Relaxed structures: Al0.1875Ga0.8125As0.8125P0.1875/AlAs on GaAs(001)

Each layer is strained to the substrate's lattice, and an alloy is one quasirandom cell.

A superlattice of the two layers (Al29As43Ga19P5), relaxed in r2SCAN:
96
Lattice="7.9917 0 0 0 7.9917 0 0 0 33.7728" pbc="T T T"
Ga 4.042 0.013 0.73
Al 7.945 0.001 0.708
Al 0.001 3.996 0.674
Ga 3.994 3.987 0.701
As 1.988 0.009 2.084
P 6.003 0.01 2.088
As 1.985 3.988 2.11
As 6.005 3.99 2.09
Ga 5.994 6.041 3.444
Ga 1.953 1.983 3.529
Ga 6.033 1.955 3.478
Ga 1.997 6.01 3.496
As 4.009 1.983 4.876
P 7.972 1.981 4.876
As 4.012 6.011 4.879
As 7.974 6.009 4.882
Al 7.981 3.949 6.223
Ga 4.042 0.004 6.31
Ga 7.945 0.045 6.272
Ga 4.004 3.994 6.266
As 1.991 0.008 7.656
P 6 0.008 7.657
As 1.987 3.989 7.657
As 6.003 3.989 7.658
Ga 5.992 1.952 9.028
Ga 5.999 6.041 9.018
Ga 1.999 1.989 9.079
Ga 1.992 6.004 9.067
As 4.013 1.98 10.465
As 7.974 1.98 10.466
As 4.012 6.012 10.464
As 7.974 6.012 10.464
Al 7.979 3.996 11.841
Ga 4.043 0.007 11.912
Al 7.948 0 11.897
Ga 4.009 3.989 11.858
As 1.992 0.007 13.267
P 6.004 0.007 13.273
As 1.989 3.988 13.25
As 6.004 3.989 13.27
Ga 5.994 6.039 14.623
Ga 1.957 1.998 14.692
Ga 6.036 1.954 14.661
Ga 2 5.992 14.657
As 4.004 1.991 16.055
P 7.984 1.99 16.05
As 4.006 6 16.058
As 7.984 5.999 16.056
Al 0.001 0.044 17.427
Al 7.981 3.949 17.414
Al 3.996 0.003 17.47
Al 4.008 3.992 17.456
As 1.987 3.986 18.844
As 1.987 0.008 18.865
As 6.006 0.008 18.866
As 6.006 3.986 18.865
Al 1.997 2.001 20.284
Al 5.996 1.997 20.291
Al 1.987 5.989 20.267
Al 6.005 5.993 20.274
As 0.002 1.999 21.707
As 3.995 1.998 21.703
As 0.002 5.992 21.703
As 3.995 5.992 21.683
Al 0.001 3.996 23.123
Al 3.996 3.999 23.116
Al 0.001 7.99 23.121
Al 3.995 7.987 23.114
As 2 3.997 24.539
As 5.992 3.997 24.538
As 2 7.99 24.539
As 5.992 7.99 24.538
Al 1.999 1.998 25.957
Al 5.993 1.998 25.958
Al 1.998 5.993 25.958
Al 5.994 5.992 25.96
As 0.001 1.999 27.379
As 3.995 1.999 27.378
As 0.001 5.992 27.379
As 3.995 5.992 27.378
Al 3.996 0 28.794
Al 0.004 3.997 28.803
Al 3.992 3.996 28.8
Al 0 7.99 28.797
As 2.001 3.998 30.234
As 5.991 3.998 30.213
As 2 7.99 30.214
As 5.991 7.99 30.214
Al 1.998 1.987 31.642
Al 5.994 1.999 31.628
Al 2.002 6.005 31.65
Al 5.989 5.993 31.636
As 7.984 1.989 33.049
As 4.003 1.991 33.051
As 4.002 6.003 33.072
As 7.984 6.004 33.052
